Relaxed surfaces of In2Rh2Sb (P21/m)

Miller indices refer to the conventional cell with roughly a = 7.9 Å, b = 4.5 Å, c = 5.4 Å, beta = 89.7°. A slab's termination, or an adsorbate's site, needn't be the most stable one. Unless it was free, the lattice is the bulk crystal's, which may come from another functional.

A (001) slab (8 In, 8 Rh and 4 Sb atoms), relaxed in r2SCAN:
20
Lattice="4.4897 0 0 0 7.9388 0 0 0 23.602" pbc="T T F"
In 3.367 7.267 7.218
Sb 1.122 3.179 7.26
Rh 1.122 0.631 8.209
Rh 3.367 4.44 8.224
In 1.122 5.901 8.835
In 3.367 1.834 9.183
Rh 1.122 3.323 9.939
Rh 3.367 7.063 9.969
In 1.122 0.411 10.924
Sb 3.367 4.587 10.898
Sb 1.122 3.041 12.704
In 3.367 7.217 12.678
Rh 1.122 0.564 13.633
Rh 3.367 4.304 13.663
In 1.122 5.794 14.419
In 3.367 1.727 14.767
Rh 1.122 3.188 15.378
Rh 3.367 6.997 15.393
Sb 3.367 4.449 16.342
In 1.122 0.361 16.384

A (001) slab with H added as an adsorbate (1 H, 16 In, 16 Rh and 8 Sb atoms), relaxed in r2SCAN with the first 20 atoms held:
41
Lattice="-8.9794 0 0 -4.4897 -7.9388 0 0 0 23.602" pbc="T T F"
Sb -7.857 -4.76 6.01
Sb -3.367 -4.76 6.01
In -5.612 -0.672 5.968
In -1.122 -0.672 5.968
Rh -12.347 -7.308 6.959
Rh -7.857 -7.308 6.959
Rh -10.102 -3.499 6.974
Rh -5.612 -3.499 6.974
In -7.857 -2.038 7.585
In -3.367 -2.038 7.585
In -10.102 -6.105 7.933
In -5.612 -6.105 7.933
Rh -7.857 -4.615 8.689
Rh -3.367 -4.615 8.689
Rh -5.612 -0.875 8.719
Rh -1.122 -0.875 8.719
Sb -10.102 -3.352 9.648
Sb -5.612 -3.352 9.648
In -12.347 -7.528 9.674
In -7.857 -7.528 9.674
Sb -3.367 -4.906 11.424
In -5.609 -0.714 11.42
In -1.126 -0.714 11.42
Sb -7.857 -4.891 11.456
Rh -12.347 -7.367 12.385
Rh -7.857 -7.362 12.376
Rh -10.131 -3.621 12.434
Rh -5.583 -3.621 12.434
In -7.857 -2.161 13.122
In -3.367 -2.132 13.178
In -10.114 -6.195 13.506
In -5.6 -6.195 13.506
Rh -7.857 -4.764 14.128
Rh -5.613 -0.927 14.126
Rh -1.122 -0.927 14.126
Rh -3.367 -4.732 14.222
In -12.347 -7.682 15.135
In -7.857 -7.568 15.116
Sb -10.061 -3.444 15.112
Sb -5.653 -3.444 15.112
H -3.367 -5.411 15.68

A (001) slab with S added as an adsorbate (16 In, 16 Rh, 1 S and 8 Sb atoms), relaxed in r2SCAN with the first 20 atoms held:
41
Lattice="-8.9794 0 0 -4.4897 -7.9388 0 0 0 23.602" pbc="T T F"
Sb -7.857 -4.76 6.01
Sb -3.367 -4.76 6.01
In -5.612 -0.672 5.968
In -1.122 -0.672 5.968
Rh -12.347 -7.308 6.959
Rh -7.857 -7.308 6.959
Rh -10.102 -3.499 6.974
Rh -5.612 -3.499 6.974
In -7.857 -2.038 7.585
In -3.367 -2.038 7.585
In -10.102 -6.105 7.933
In -5.612 -6.105 7.933
Rh -7.857 -4.615 8.689
Rh -3.367 -4.615 8.689
Rh -5.612 -0.875 8.719
Rh -1.122 -0.875 8.719
Sb -10.102 -3.352 9.648
Sb -5.612 -3.352 9.648
In -12.347 -7.528 9.674
In -7.857 -7.528 9.674
Sb -7.851 -4.908 11.434
Sb -3.373 -4.908 11.434
In -1.123 -0.753 11.412
In -5.612 -0.744 11.426
Rh -12.339 -7.385 12.403
Rh -7.865 -7.385 12.403
Rh -10.102 -3.625 12.36
Rh -5.612 -3.624 12.361
In -7.811 -2.129 13.203
In -3.413 -2.129 13.203
In -10.102 -6.196 13.391
In -5.612 -6.259 13.473
Rh -7.836 -4.753 14.08
Rh -3.388 -4.753 14.08
Rh -1.122 -1.141 14.059
Rh -5.612 -0.871 14.165
Sb -10.102 -3.607 15.081
Sb -5.612 -3.499 15.077
In -12.279 -7.419 15.249
In -7.924 -7.419 15.248
S -1.123 -0.143 16.255

A (001) slab with S added as an adsorbate (16 In, 16 Rh, 1 S and 8 Sb atoms), relaxed in r2SCAN with the first 20 atoms held:
41
Lattice="-8.9794 0 0 -4.4897 -7.9388 0 0 0 23.602" pbc="T T F"
Sb -7.857 -4.76 6.01
Sb -3.367 -4.76 6.01
In -5.612 -0.672 5.968
In -1.122 -0.672 5.968
Rh -12.347 -7.308 6.959
Rh -7.857 -7.308 6.959
Rh -10.102 -3.499 6.974
Rh -5.612 -3.499 6.974
In -7.857 -2.038 7.585
In -3.367 -2.038 7.585
In -10.102 -6.105 7.933
In -5.612 -6.105 7.933
Rh -7.857 -4.615 8.689
Rh -3.367 -4.615 8.689
Rh -5.612 -0.875 8.719
Rh -1.122 -0.875 8.719
Sb -10.102 -3.352 9.648
Sb -5.612 -3.352 9.648
In -12.347 -7.528 9.674
In -7.857 -7.528 9.674
Sb -7.856 -4.927 11.439
Sb -3.367 -4.942 11.436
In -5.618 -0.679 11.398
In -1.116 -0.679 11.398
Rh -12.346 -7.385 12.439
Rh -7.857 -7.381 12.385
Rh -10.113 -3.653 12.384
Rh -5.599 -3.654 12.385
In -7.856 -2.17 13.055
In -3.367 -2.134 13.09
In -10.149 -6.218 13.573
In -5.562 -6.218 13.575
Rh -7.856 -4.798 14.094
Rh -5.604 -0.965 14.075
Rh -1.129 -0.966 14.075
Rh -3.365 -4.625 14.156
In -7.855 -7.63 15.126
Sb -10.007 -3.43 15.077
Sb -5.705 -3.429 15.078
In -12.345 -7.904 15.27
S -3.379 -5.691 16.287
